Relaxed point defects in CaLa2S4 (I-42d)

Each is one defect in a periodic cell, named by the atoms that it adds and removes. Nearby atoms may have rearranged, and its site needn't be the most stable one. Unless it was free, the lattice is the bulk crystal's, which may come from another functional.

S in place of one Ca atom (Ca7La16S33, charge -1, atomic moments summing to 0.7 μB), loosely relaxed in r2SCAN+rVV10:
56
Lattice="-8.6457 8.6457 0 8.6457 8.6457 0 0 8.6457 -8.7061" pbc="T T T"
S -5.744 16.627 -8.265
S 2.711 16.672 -8.264
S -2.722 17.94 -8.237
S 5.621 18.083 -8.188
La 3.08 10.767 -7.639
La -3.177 15.16 -7.599
La 5.506 15.214 -7.636
La 3.147 19.487 -7.595
S -5.892 13.616 -6.969
S 2.787 13.606 -6.975
S -2.767 21.008 -6.968
S -2.742 12.415 -6.926
Ca 0.028 12.988 -6.509
Ca 0.017 21.566 -6.393
S -0.644 7.013 -6.005
S 0.632 10.242 -6.001
S -0.637 15.754 -6.026
S 0.626 18.838 -6.016
La -2.137 9.8 -5.485
La -6.522 16.188 -5.511
La 2.188 16.161 -5.459
La -2.182 18.432 -5.454
S -4.93 10.237 -4.806
S 3.69 10.217 -4.816
S 4.963 15.746 -4.82
S -3.703 15.76 -4.798
Ca 4.338 12.967 -4.395
Ca -4.325 12.993 -4.349
S -7.087 13.577 -3.862
S 1.572 13.605 -3.891
S 7.086 12.292 -3.834
S -1.558 12.373 -3.837
La -1.086 15.158 -3.262
La -1.11 6.485 -3.238
La -7.525 10.759 -3.164
La 1.125 10.833 -3.243
S 1.558 8.02 -2.666
S 1.632 16.636 -2.721
S -1.557 9.283 -2.649
S -1.599 17.985 -2.62
Ca -4.303 8.644 -2.214
Ca 4.287 8.669 -2.151
S -3.609 5.884 -1.732
S -4.979 11.388 -1.702
S 3.674 11.46 -1.709
S -3.651 14.517 -1.695
La 2.162 5.455 -1.057
La -2.239 11.787 -1.07
La 2.309 14.157 -1.106
La -2.146 3.171 -0.99
S 0.642 2.882 -0.428
S -0.613 5.939 -0.426
S 0.582 11.447 -0.441
S -0.453 14.217 -0.441
S -0.853 16.233 -0.396
Ca -0.002 8.665 -0.004

S in place of one Ca atom (Ca7La16S33, charge -3, atomic moments summing to 0.6 μB), relaxed in r2SCAN+rVV10:
56
Lattice="-8.6457 8.6457 0 8.6457 8.6457 0 0 8.6457 -8.7061" pbc="T T T"
Ca -0.026 17.35 -8.661
S 2.68 16.684 -8.274
S -2.744 17.917 -8.276
S -5.684 16.511 -8.238
S 5.682 17.858 -8.222
La 2.848 10.688 -7.751
La -3.16 15.094 -7.671
La 5.562 15.089 -7.622
La 3.192 19.421 -7.622
S -2.717 12.304 -7.015
S -5.898 13.527 -6.981
S 2.866 13.607 -6.961
S -2.703 20.972 -6.942
Ca 0.019 13.012 -6.381
Ca 0.018 21.566 -6.444
S -0.626 7.017 -6.002
S -0.64 15.724 -6.003
S 0.629 18.832 -5.994
S 0.576 10.266 -5.941
La -2.153 9.726 -5.501
La -6.504 16.126 -5.517
La 2.188 16.117 -5.489
La -2.212 18.411 -5.507
S 3.649 10.188 -4.898
S -3.735 15.65 -4.868
S -4.933 10.185 -4.812
S 4.971 15.708 -4.831
Ca -4.353 12.934 -4.345
Ca 4.335 12.914 -4.348
S -1.604 12.343 -3.857
S 1.569 13.545 -3.887
S -7.084 13.561 -3.857
S 7.092 12.267 -3.796
La -1.166 6.437 -3.237
La 1.138 10.799 -3.23
La -1.114 15.119 -3.187
La -7.545 10.724 -3.09
S 1.651 16.55 -2.788
S -1.759 17.809 -2.816
S 1.555 8.02 -2.714
S -1.566 9.271 -2.678
Ca -4.309 8.596 -2.203
Ca 4.269 8.619 -2.243
S -3.72 5.849 -1.753
S -4.964 11.366 -1.705
S 3.729 11.384 -1.713
S -3.693 14.524 -1.708
La 2.168 5.602 -1.071
La 2.14 14.147 -1.058
La 6.633 11.461 -0.995
La -2.172 11.809 -1.043
S 0.443 1.075 -0.528
S -0.664 6.119 -0.483
S -0.647 14.388 -0.451
S 0.639 11.375 -0.443
S 0.638 3.459 -0.272

S in place of one Ca atom (Ca7La16S33, charge -5, atomic moments summing to 0.5 μB), loosely relaxed in r2SCAN+rVV10:
56
Lattice="-8.6457 8.6457 0 8.6457 8.6457 0 0 8.6457 -8.7061" pbc="T T T"
Ca -0.024 17.425 -8.61
S 2.65 16.745 -8.29
S -2.745 17.92 -8.276
S -5.634 16.466 -8.247
S 5.626 17.817 -8.192
La 2.639 10.624 -7.857
La -3.124 15.068 -7.692
La 3.27 19.463 -7.663
La 5.588 15.06 -7.632
S -2.66 12.297 -6.989
S -5.879 13.529 -6.966
S 2.9 13.637 -6.966
S -2.647 20.989 -6.928
Ca 0.041 13.03 -6.406
Ca 0.06 21.543 -6.37
S -0.606 7.006 -6.002
S -0.625 15.725 -5.99
S 0.647 18.836 -5.966
S 0.549 10.302 -5.892
La -2.147 9.694 -5.523
La -6.49 16.125 -5.523
La 2.206 16.162 -5.501
La -2.212 18.439 -5.529
S -4.896 10.183 -4.875
S 3.63 10.185 -4.949
S -3.74 15.627 -4.887
S 4.986 15.698 -4.853
Ca 4.331 12.899 -4.362
Ca -4.376 12.907 -4.306
S 1.571 13.542 -3.903
S 7.048 12.287 -3.801
S -1.617 12.382 -3.809
S -7.097 13.558 -3.832
La -1.172 6.429 -3.235
La 1.12 10.82 -3.22
La -1.075 15.14 -3.162
La -7.701 10.671 -2.876
S -1.793 17.798 -2.87
S 1.566 8.053 -2.751
S 1.7 16.519 -2.812
S -1.562 9.282 -2.691
Ca -4.306 8.614 -2.268
Ca 4.266 8.64 -2.254
S -3.726 5.877 -1.776
S 3.72 11.401 -1.755
S -4.963 11.33 -1.733
S -3.679 14.542 -1.714
La 2.178 5.686 -1.068
La 2.157 14.129 -1.06
La 6.743 11.321 -0.954
La -2.208 11.796 -1.026
S -0.675 6.265 -0.501
S 0.293 0.763 -0.416
S 0.632 11.396 -0.447
S -0.643 14.354 -0.445
S 0.692 3.617 -0.307

S in place of one La atom (Ca8La15S33, charge +1), loosely relaxed in r2SCAN+rVV10:
56
Lattice="-8.6457 8.6457 0 8.6457 8.6457 0 0 8.6457 -8.7061" pbc="T T T"
Ca 8.489 17.238 -8.691
Ca 0.051 17.271 -8.702
S -2.634 17.833 -8.275
S -6.045 19.19 -8.309
S 2.807 16.732 -8.242
S -5.969 17.092 -8.243
S 5.837 17.94 -8.23
La -3.047 15.111 -7.602
La 5.455 15.102 -7.602
La 3.177 19.495 -7.547
S -5.841 13.917 -7.11
S -2.766 12.329 -6.958
S 2.848 13.663 -7.018
S -2.631 21.032 -6.96
Ca 0.061 21.691 -6.55
Ca 0.115 12.946 -6.446
S -0.589 7.107 -6.052
S -0.576 15.709 -6.08
S 0.621 18.852 -6.079
S 0.567 10.2 -6.012
La 2.189 16.141 -5.461
La -2.288 18.468 -5.503
La 2.194 7.702 -5.386
La -2.169 9.779 -5.404
S -3.651 15.792 -4.837
S 4.977 15.756 -4.798
S 3.652 10.175 -4.668
S -4.96 10.333 -4.67
Ca 4.28 12.906 -4.612
Ca -4.271 13.101 -4.496
S -7.014 13.56 -3.871
S 1.552 13.57 -3.942
S -1.587 12.32 -3.813
S 7.075 12.328 -3.849
La 1.036 19.439 -3.353
La -1.086 6.445 -3.279
La 1.104 10.789 -3.252
La -1.121 15.119 -3.286
S 1.536 7.98 -2.577
S -1.528 9.249 -2.631
S 1.567 16.666 -2.637
S -1.551 17.93 -2.612
Ca -4.253 8.532 -2.283
Ca 4.318 8.665 -2.186
S -3.685 5.892 -1.657
S -3.695 14.412 -1.738
S 3.664 11.439 -1.637
S -5.103 11.109 -1.401
La 2.162 14.024 -1.201
La 6.37 11.8 -1.099
La 2.231 5.507 -1.038
La -2.144 11.773 -0.981
S -0.581 5.668 -0.474
S -0.601 14.538 -0.483
S 0.649 11.444 -0.436
S 0.751 2.814 -0.296

S in place of one La atom (Ca8La15S33, charge +3), loosely relaxed in r2SCAN+rVV10:
56
Lattice="-8.6457 8.6457 0 8.6457 8.6457 0 0 8.6457 -8.7061" pbc="T T T"
Ca -0.001 17.21 -8.695
S -2.674 17.831 -8.279
S 5.707 17.912 -8.284
S 2.747 16.058 -8.08
S -5.959 17.222 -7.924
La -3.106 15.102 -7.6
La 5.604 15.086 -7.6
La 3.197 19.567 -7.632
S -5.859 13.771 -7.174
S 2.752 14.175 -7.145
S 2.542 10.392 -6.98
S -2.782 12.31 -6.977
S -2.751 21.02 -6.93
Ca -0.031 13.081 -6.627
Ca 0.003 21.644 -6.576
S -0.575 7.192 -6.063
S 0.639 10.36 -6.125
S 0.672 18.829 -6.12
S -0.59 15.76 -6.032
La -2.128 18.454 -5.544
La -2.26 9.736 -5.443
La -6.462 16.03 -5.298
La 2.159 16.27 -5.21
S 3.502 10.3 -5.049
S -4.974 10.192 -4.906
S -3.683 15.769 -4.803
S 4.985 15.76 -4.797
Ca -4.259 12.91 -4.285
Ca 4.423 13.019 -4.346
S 1.604 13.532 -4.058
S -7.098 13.539 -4.037
S -1.51 12.258 -3.903
S 7.116 12.319 -3.879
La -1.127 6.47 -3.253
La -7.538 10.77 -3.254
La -1.151 15.056 -3.274
La 1.049 10.76 -3.183
S -1.513 9.253 -2.664
S -1.541 17.88 -2.703
S 1.649 7.976 -2.535
S 1.633 16.626 -2.421
Ca 4.443 8.499 -2.155
Ca -4.249 8.689 -2.101
S 3.717 11.274 -1.94
S -4.984 11.376 -1.852
S -3.726 5.885 -1.669
S -3.653 14.443 -1.694
La 2.181 5.164 -1.263
La 2.145 13.948 -1.275
La 6.474 11.82 -1.115
La -2.287 11.777 -1.009
S 0.568 2.731 -0.493
S -0.592 5.826 -0.473
S 0.656 11.39 -0.451
S -0.564 14.507 -0.474
Ca -0.112 17.299 -0.128

S in place of one La atom (Ca8La15S33, charge -1), relaxed in r2SCAN+rVV10:
56
Lattice="-8.6457 8.6457 0 8.6457 8.6457 0 0 8.6457 -8.7061" pbc="T T T"
Ca 0.072 8.734 -8.599
S -2.477 17.795 -8.387
S 5.901 17.928 -8.313
S 2.829 16.72 -8.233
S -5.642 17.1 -7.877
La 3.172 19.505 -7.651
La -3.119 15.136 -7.592
La 5.466 15.139 -7.609
S -5.906 13.782 -7.148
S -2.803 12.339 -7.01
S 2.851 13.701 -6.953
S -5.133 18.957 -7.033
S -2.623 21.079 -6.982
Ca 0.115 12.886 -6.599
Ca 0.045 21.655 -6.563
S -0.644 7.074 -6.059
S -0.606 15.685 -6.06
S 0.591 18.852 -6.1
S 0.453 10.16 -5.979
La -2.264 18.498 -5.63
La -2.252 9.775 -5.461
La 2.158 16.178 -5.455
La 2.102 7.495 -5.341
S -5.034 10.223 -4.889
S 3.53 10.302 -4.925
S -3.736 15.755 -4.811
S 4.952 15.78 -4.79
Ca 4.29 13.04 -4.509
Ca -4.349 12.946 -4.257
S 1.494 13.567 -3.962
S 7.035 12.374 -3.904
S -7.109 13.59 -3.919
S -1.637 12.35 -3.84
La 0.947 10.788 -3.286
La -1.158 15.142 -3.279
La 1.076 19.43 -3.27
La -1.138 6.474 -3.248
S -1.621 17.933 -2.785
S -1.573 9.269 -2.709
S 1.562 8.013 -2.6
S 1.628 16.655 -2.514
Ca 4.34 8.577 -2.067
Ca -4.297 8.7 -2.143
S 3.658 11.336 -1.91
S -4.996 11.4 -1.799
S -3.749 5.914 -1.665
S -3.697 14.504 -1.689
La 2.116 13.981 -1.239
La 6.454 11.832 -1.135
La 2.207 5.238 -1.008
La -2.28 11.788 -1.029
S 0.537 2.754 -0.531
S -0.594 5.846 -0.479
S 0.615 11.446 -0.484
S -0.58 14.613 -0.482
Ca 0.127 8.592 -0.057

S in place of one La atom (Ca8La15S33, charge -3), relaxed in r2SCAN+rVV10:
56
Lattice="-8.6457 8.6457 0 8.6457 8.6457 0 0 8.6457 -8.7061" pbc="T T T"
S 2.763 16.671 -8.262
S 5.888 17.939 -8.264
S -2.64 17.82 -8.226
S -6.022 18.137 -8.152
S -5.659 16.123 -8.126
La -3.021 15.047 -7.572
La 5.494 15.153 -7.616
La 3.174 19.409 -7.604
S -2.665 12.308 -6.951
S -5.828 13.493 -7.017
S 2.872 13.674 -6.983
S -2.613 21.075 -6.956
Ca 0.177 12.927 -6.599
Ca 0.075 21.673 -6.488
S -0.558 7.163 -6.079
S 0.572 18.827 -6.053
S -0.564 15.679 -6.023
S 0.451 10.311 -5.864
La 2.21 7.938 -5.527
La -2.294 18.483 -5.487
La -2.223 9.767 -5.393
La 2.208 16.154 -5.435
S -5.005 10.179 -4.851
S 4.997 15.729 -4.826
S -3.702 15.75 -4.842
S 3.677 10.244 -4.628
Ca 4.293 12.95 -4.582
Ca -4.383 12.982 -4.36
S 7.064 12.366 -3.89
S -7.121 13.633 -3.913
S 1.553 13.579 -3.917
S -1.639 12.369 -3.771
La -1.088 6.501 -3.28
La -7.543 10.84 -3.271
La 1.048 10.825 -3.195
La -1.14 15.127 -3.25
S -1.571 17.93 -2.678
S 1.538 8.023 -2.635
S -1.618 9.264 -2.606
S 1.609 16.657 -2.577
Ca 4.292 8.685 -2.192
S -4.987 11.535 -1.907
Ca -4.389 8.741 -1.828
S -3.655 5.871 -1.722
S -3.694 14.604 -1.691
S 3.644 11.414 -1.637
La 2.209 5.33 -1.051
La 6.433 11.887 -1.122
La 2.178 13.963 -1.149
La -2.318 11.817 -1.01
S 0.492 2.868 -0.56
S -0.579 5.918 -0.475
S -0.581 14.575 -0.473
S 0.552 11.424 -0.428
Ca 0.028 0.105 -0.059
Ca 0.037 8.634 -0.016

S in place of one La atom (Ca8La15S33, charge -5), loosely relaxed in r2SCAN+rVV10:
56
Lattice="-8.6457 8.6457 0 8.6457 8.6457 0 0 8.6457 -8.7061" pbc="T T T"
S -5.829 16.509 -8.472
S -2.474 17.728 -8.392
S 5.944 17.958 -8.259
S 2.799 16.751 -8.244
La -3.152 15.117 -7.673
La 5.548 15.187 -7.64
La 3.094 19.505 -7.504
S 2.807 13.783 -7.097
S -2.705 12.354 -6.958
S -5.848 13.625 -6.962
S -2.458 21.221 -7.028
S -4.86 19.114 -6.892
Ca 0.15 12.938 -6.662
Ca 0.128 21.719 -6.465
S -0.496 7.206 -6.081
S -0.576 15.623 -6.1
S 0.521 18.808 -6.076
S 0.491 10.354 -5.907
La 2.409 8.202 -5.689
La -2.521 18.519 -5.609
La 2.186 16.144 -5.483
La -2.194 9.782 -5.439
Ca 4.098 12.668 -4.984
S -3.694 15.72 -4.895
S 4.97 15.677 -4.871
S -4.987 10.145 -4.828
Ca -4.419 12.986 -4.366
S 3.62 10.126 -3.996
S 6.969 12.354 -3.924
S -7.176 13.53 -3.908
S 1.564 13.532 -3.932
S -1.693 12.358 -3.75
La -1.086 6.476 -3.337
La -1.153 15.145 -3.308
La 0.993 19.422 -3.316
La 1.031 10.786 -3.124
S -1.608 9.245 -2.703
S 1.53 16.651 -2.739
S -1.646 17.912 -2.71
S 1.499 7.919 -2.631
Ca -4.385 8.653 -2.059
Ca 4.265 8.649 -1.91
S -5.057 11.429 -1.902
S -3.651 5.903 -1.747
S -3.724 14.549 -1.699
S 3.632 11.527 -1.388
La 2.178 5.259 -1.131
La 6.432 11.88 -1.132
La 2.196 14.065 -1.111
La -2.411 11.721 -0.99
S 0.528 2.743 -0.551
S -0.598 5.821 -0.512
S -0.581 14.639 -0.541
S 0.497 11.448 -0.412
Ca -8.543 8.686 -0.052
Ca 0.109 8.555 -0.048

S in place of one La atom (Ca8La15S33, charge +2, atomic moments summing to 0.6 μB), loosely relaxed in r2SCAN+rVV10:
56
Lattice="-8.6457 8.6457 0 8.6457 8.6457 0 0 8.6457 -8.7061" pbc="T T T"
Ca -0.038 8.7 -8.688
S -2.604 17.843 -8.286
S 5.694 17.922 -8.287
S 2.731 16.06 -8.071
S -5.769 17.154 -7.935
La -3.12 15.126 -7.59
La 5.587 15.104 -7.603
La 3.187 19.582 -7.627
S -5.88 13.777 -7.172
S 3.065 10.383 -7.127
S 2.739 14.175 -7.144
S -2.808 12.324 -6.976
S -2.736 21.04 -6.929
Ca -0.016 12.941 -6.613
Ca 0.014 21.635 -6.578
S -0.627 7.101 -6.057
S 0.495 10.18 -6.053
S 0.663 18.823 -6.125
S -0.593 15.714 -6.026
La -2.117 18.446 -5.537
La -2.247 9.744 -5.429
La 2.113 7.474 -5.342
La 2.133 16.273 -5.202
S 3.568 10.31 -5.093
S -5.008 10.209 -4.904
S -3.719 15.783 -4.805
S 4.953 15.752 -4.792
Ca -4.292 12.934 -4.29
Ca 4.413 13.012 -4.339
S 1.595 13.529 -4.065
S -7.114 13.564 -4.032
S -1.572 12.302 -3.856
S 7.103 12.321 -3.878
La 1.004 10.765 -3.266
La -1.172 15.079 -3.257
La -1.149 6.47 -3.248
La -7.545 10.778 -3.246
S -1.535 9.25 -2.655
S -1.547 17.895 -2.695
S 1.645 7.997 -2.543
S 1.621 16.629 -2.416
Ca 4.431 8.519 -2.179
Ca -4.262 8.686 -2.088
S 3.69 11.276 -1.942
S -4.993 11.381 -1.839
S -3.737 5.876 -1.666
S -3.678 14.466 -1.68
La 2.159 5.174 -1.264
La 2.125 13.933 -1.271
La 6.46 11.825 -1.114
La -2.287 11.786 -1.016
S 0.549 2.749 -0.509
S -0.6 5.833 -0.474
S 0.642 11.388 -0.473
S -0.568 14.535 -0.463
Ca 0.022 8.564 -0.016

S in place of one La atom (Ca8La15S33, charge -2, atomic moments summing to 0.7 μB), loosely relaxed in r2SCAN+rVV10:
56
Lattice="-8.6457 8.6457 0 8.6457 8.6457 0 0 8.6457 -8.7061" pbc="T T T"
Ca 0.093 8.729 -8.687
S -2.537 17.822 -8.381
S -5.79 16.636 -8.297
S 2.799 16.692 -8.285
S 5.906 17.927 -8.296
La 3.168 19.47 -7.654
La -3.156 15.134 -7.643
La 5.467 15.149 -7.626
S -2.746 12.351 -7.012
S -5.875 13.604 -7.009
S 2.842 13.683 -6.956
S -2.637 21.08 -6.984
Ca 0.128 12.901 -6.605
S -4.965 18.775 -6.589
Ca 0.037 21.64 -6.532
S -0.624 7.096 -6.09
S -0.626 15.683 -6.075
S 0.589 18.831 -6.103
S 0.509 10.189 -5.968
La -2.266 18.463 -5.581
La -2.226 9.78 -5.462
La 2.152 16.17 -5.492
La -6.499 16.259 -5.523
S -5.02 10.208 -4.896
S -3.739 15.77 -4.834
S 4.966 15.8 -4.83
S 3.602 10.383 -4.556
Ca 4.304 13.1 -4.5
Ca -4.38 12.96 -4.334
S 7.058 12.374 -3.916
S -7.119 13.633 -3.92
S 1.529 13.596 -3.89
S -1.638 12.36 -3.845
La -1.092 6.502 -3.284
La -1.137 15.139 -3.284
La 1.081 19.465 -3.29
La 0.937 10.836 -3.234
S 1.551 8.032 -2.676
S -1.593 9.282 -2.695
S 1.565 16.677 -2.656
S -1.615 17.927 -2.74
Ca 4.31 8.613 -2.122
Ca -4.353 8.692 -2.057
S -5.014 11.435 -1.842
S 3.639 11.386 -1.774
S -3.699 5.871 -1.749
S -3.708 14.538 -1.704
La 6.458 11.842 -1.137
La 2.149 14.099 -1.111
La 2.201 5.267 -1.026
La -2.322 11.805 -1.038
S 0.545 2.773 -0.537
S -0.599 5.866 -0.496
S 0.57 11.462 -0.455
S -0.607 14.61 -0.49
Ca 0.085 8.605 -0.078

S in place of one La atom (Ca8La15S33, charge -4, atomic moments summing to 0.6 μB), loosely relaxed in r2SCAN+rVV10:
56
Lattice="-8.6457 8.6457 0 8.6457 8.6457 0 0 8.6457 -8.7061" pbc="T T T"
S -5.846 16.499 -8.444
S -2.529 17.813 -8.382
S 2.792 16.722 -8.274
S 5.926 17.948 -8.274
La -3.178 15.143 -7.662
La 5.521 15.172 -7.65
La 3.129 19.485 -7.556
S 2.821 13.721 -7.056
S -2.725 12.363 -6.982
S -5.854 13.606 -6.97
S -2.528 21.16 -7.029
S -4.914 18.885 -6.652
Ca 0.13 12.928 -6.632
Ca 0.091 21.693 -6.487
S -0.544 7.165 -6.087
S -0.604 15.673 -6.098
S 0.552 18.825 -6.078
S 0.491 10.289 -5.948
La 2.317 7.975 -5.617
La -2.392 18.47 -5.567
La -2.205 9.777 -5.452
La 2.178 16.153 -5.495
S -3.697 15.724 -4.852
S 4.968 15.702 -4.866
S -4.993 10.169 -4.837
Ca 4.209 12.837 -4.84
Ca -4.404 12.977 -4.353
S 3.586 10.218 -4.196
S 7.003 12.357 -3.926
S -7.152 13.573 -3.912
S 1.558 13.559 -3.934
S -1.655 12.366 -3.809
La -1.093 6.482 -3.324
La -1.138 15.149 -3.302
La 1.038 19.444 -3.296
La 1.001 10.808 -3.178
S -1.609 9.258 -2.7
S 1.534 16.661 -2.733
S -1.632 17.92 -2.71
S 1.508 7.962 -2.644
Ca -4.388 8.675 -2.034
Ca 4.265 8.66 -2.02
S -5.027 11.436 -1.847
S -3.66 5.894 -1.748
S -3.719 14.555 -1.709
S 3.638 11.474 -1.506
La 2.183 5.283 -1.096
La 6.442 11.877 -1.13
La 2.188 14.066 -1.116
La -2.339 11.785 -1.039
S 0.535 2.767 -0.546
S -0.604 5.857 -0.502
S -0.595 14.617 -0.53
S 0.532 11.451 -0.429
Ca 0.081 8.592 -0.054
Ca -8.533 8.701 -0.032

Ca in place of one S atom (Ca9La16S31, charge +2, atomic moments summing to 0.9 μB), relaxed in r2SCAN+rVV10:
56
Lattice="-8.6457 8.6457 0 8.6457 8.6457 0 0 8.6457 -8.7061" pbc="T T T"
Ca 0.012 17.28 -8.656
S 2.795 16.662 -8.228
S -2.718 17.908 -8.249
S 5.923 17.942 -8.224
S -6.026 16.77 -8.113
La -5.051 19.602 -7.853
La -3.189 15.14 -7.618
La 5.457 15.156 -7.599
La 3.191 19.449 -7.643
S -2.77 12.355 -6.954
S -5.846 13.586 -6.983
S 2.792 13.601 -6.98
S -2.667 21.045 -6.913
Ca 0.915 9.823 -6.646
Ca -0.038 13.15 -6.504
Ca 0.04 21.612 -6.508
S -0.633 15.805 -6.067
S -0.475 7.501 -6.023
S 0.581 18.852 -6.033
La 2.18 16.164 -5.437
La -2.214 18.449 -5.432
La -2.326 9.83 -5.345
La -6.3 15.896 -5.271
S 3.222 10.182 -5.04
S -5.043 10.175 -4.834
S 4.988 15.73 -4.802
S -3.599 15.752 -4.763
Ca 4.264 12.948 -4.37
Ca -4.31 12.922 -4.32
S -1.571 12.34 -3.885
S -7.13 13.553 -3.865
S 1.521 13.589 -3.895
S 7.069 12.358 -3.84
La -1.12 15.083 -3.296
La 1.074 19.438 -3.263
La -1.117 6.522 -3.243
La 1.024 10.822 -3.128
S -1.599 17.931 -2.672
S 1.55 7.995 -2.592
S -1.577 9.289 -2.602
S 1.557 16.641 -2.643
Ca -4.335 8.643 -2.199
Ca 4.316 8.629 -2.053
S -4.987 11.466 -1.89
S 3.707 11.398 -1.769
S -3.715 5.914 -1.682
S -3.691 14.535 -1.688
La 2.176 5.474 -1.063
La -2.169 11.864 -1.073
La 2.168 14.083 -1.081
La 6.468 11.851 -1.042
Ca -0.129 17.129 -0.454
S -0.626 5.845 -0.447
S 0.651 11.426 -0.386
S -0.642 14.47 -0.429
S 0.618 2.631 -0.204

Ca in place of one S atom (Ca9La16S31, charge +4), loosely relaxed in r2SCAN+rVV10:
56
Lattice="-8.6457 8.6457 0 8.6457 8.6457 0 0 8.6457 -8.7061" pbc="T T T"
Ca 0.015 17.248 -8.653
S -2.753 17.917 -8.292
S 2.818 16.646 -8.248
S 5.927 17.927 -8.23
S -6.109 16.819 -8.079
La -5.074 19.566 -7.844
La 3.199 19.446 -7.656
La -3.189 15.136 -7.62
La 5.443 15.131 -7.626
S -2.754 12.333 -6.96
S -5.824 13.59 -6.993
S 2.82 13.589 -7.012
S -2.688 20.993 -6.982
Ca 0.783 9.802 -6.629
Ca -0.009 13.244 -6.598
Ca 0.043 21.602 -6.508
S -0.641 15.832 -6.087
S -0.496 7.536 -5.975
S 0.6 18.848 -6.042
La -2.153 18.446 -5.456
La 2.19 16.15 -5.445
La -2.462 9.769 -5.345
La -6.302 15.874 -5.282
S 3.024 10.24 -5.107
S -5.084 10.168 -4.806
S 4.984 15.714 -4.81
S -3.597 15.811 -4.773
Ca -4.289 12.926 -4.35
Ca 4.26 12.959 -4.363
S -1.425 12.229 -4.02
S 7.067 12.348 -3.886
S -7.12 13.536 -3.88
S 1.529 13.577 -3.896
La -1.094 15.064 -3.325
La -1.115 6.503 -3.231
La -7.576 10.8 -3.245
La 1.095 10.792 -3.024
S -1.573 17.926 -2.698
S 1.573 7.977 -2.593
S -1.549 9.294 -2.618
S 1.557 16.634 -2.648
Ca -4.326 8.619 -2.179
Ca 4.36 8.591 -2.055
S -4.947 11.448 -1.852
S 3.719 11.369 -1.787
S -3.716 5.9 -1.677
S -3.647 14.478 -1.749
La 2.195 5.477 -1.094
La 6.474 11.84 -1.066
La -2.101 11.868 -1.146
La 2.168 14.1 -1.082
Ca -0.147 17.113 -0.485
S -0.622 5.828 -0.45
S 0.655 11.426 -0.363
S -0.646 14.451 -0.427
S 0.617 2.623 -0.137

Ca in place of one S atom (Ca9La16S31, charge +3, atomic moments summing to 0.4 μB), loosely relaxed in r2SCAN+rVV10:
56
Lattice="-8.6457 8.6457 0 8.6457 8.6457 0 0 8.6457 -8.7061" pbc="T T T"
Ca 0.01 17.269 -8.664
S -2.743 17.922 -8.263
S 2.793 16.66 -8.227
S 5.912 17.947 -8.225
S -6.046 16.788 -8.09
La -5.062 19.567 -7.822
La -3.2 15.141 -7.62
La 5.445 15.161 -7.61
La 3.202 19.451 -7.641
S -2.778 12.358 -6.954
S -5.853 13.586 -6.989
S 2.8 13.587 -6.991
S -2.698 21.017 -6.96
Ca 0.866 9.799 -6.608
Ca -0.048 13.154 -6.498
Ca 0.032 21.599 -6.515
S -0.642 15.814 -6.078
S -0.478 7.49 -6.006
S 0.597 18.854 -6.042
La 2.181 16.163 -5.431
La -2.162 18.449 -5.431
La -2.329 9.827 -5.338
La -6.303 15.869 -5.276
S 3.195 10.202 -5.067
S -5.047 10.185 -4.801
S 4.987 15.734 -4.806
S -3.601 15.792 -4.766
Ca 4.259 12.96 -4.355
Ca -4.312 12.932 -4.323
S -1.571 12.358 -3.89
S 7.066 12.362 -3.87
S -7.13 13.544 -3.86
S 1.515 13.595 -3.896
La -1.118 15.101 -3.3
La -1.12 6.525 -3.233
La -7.567 10.797 -3.246
La 1.038 10.813 -3.154
S -1.584 17.947 -2.672
S 1.559 7.994 -2.599
S -1.565 9.301 -2.597
S 1.557 16.643 -2.632
Ca -4.327 8.634 -2.2
Ca 4.331 8.617 -2.053
S 3.704 11.388 -1.777
S -4.95 11.463 -1.83
S -3.717 5.909 -1.683
S -3.68 14.524 -1.701
La 2.176 5.49 -1.066
La -2.096 11.882 -1.121
La 2.171 14.087 -1.084
La 6.468 11.855 -1.049
Ca -0.144 17.123 -0.452
S -0.629 5.833 -0.437
S 0.655 11.421 -0.402
S -0.642 14.461 -0.427
S 0.623 2.61 -0.166

Ca in place of one S atom (Ca9La16S31, charge +1, atomic moments summing to 0.6 μB), loosely relaxed in r2SCAN+rVV10:
56
Lattice="-8.6457 8.6457 0 8.6457 8.6457 0 0 8.6457 -8.7061" pbc="T T T"
Ca 0.015 17.282 -8.66
S 2.794 16.662 -8.212
S -2.715 17.909 -8.245
S 5.921 17.943 -8.237
S -6.015 16.775 -8.117
La -5.044 19.601 -7.842
La -3.215 15.147 -7.61
La 5.463 15.161 -7.594
La 3.198 19.45 -7.626
S -2.789 12.368 -6.976
S -5.87 13.596 -6.991
S 2.793 13.595 -6.977
S -2.658 21.048 -6.925
Ca 0.935 9.851 -6.601
Ca -0.059 13.125 -6.497
Ca 0.035 21.627 -6.516
S -0.517 7.417 -6.082
S -0.639 15.801 -6.062
S 0.578 18.857 -6.026
La -2.262 9.82 -5.351
La 2.178 16.162 -5.438
La -2.232 18.446 -5.427
La -6.344 15.953 -5.251
S 3.35 10.196 -4.999
S -5.023 10.179 -4.832
S -3.62 15.736 -4.762
S 4.981 15.726 -4.799
Ca 4.271 12.944 -4.363
Ca -4.32 12.923 -4.33
S -1.599 12.344 -3.889
S -7.129 13.563 -3.865
S 1.523 13.607 -3.898
S 7.072 12.359 -3.842
La -1.113 6.523 -3.252
La -7.561 10.799 -3.262
La -1.143 15.075 -3.298
La 1.033 10.819 -3.178
S -1.593 17.924 -2.673
S 1.552 7.984 -2.558
S -1.589 9.273 -2.59
S 1.559 16.651 -2.643
Ca -4.336 8.646 -2.205
Ca 4.31 8.641 -2.06
S -4.98 11.469 -1.88
S -3.724 5.918 -1.682
S 3.713 11.408 -1.746
S -3.707 14.548 -1.675
La 2.161 5.468 -1.056
La -2.136 11.845 -1.09
La 2.157 14.071 -1.094
La 6.478 11.851 -1.048
S -0.645 14.461 -0.459
S -0.641 5.851 -0.446
S 0.656 11.409 -0.39
Ca -0.124 17.124 -0.435
S 0.616 2.623 -0.234
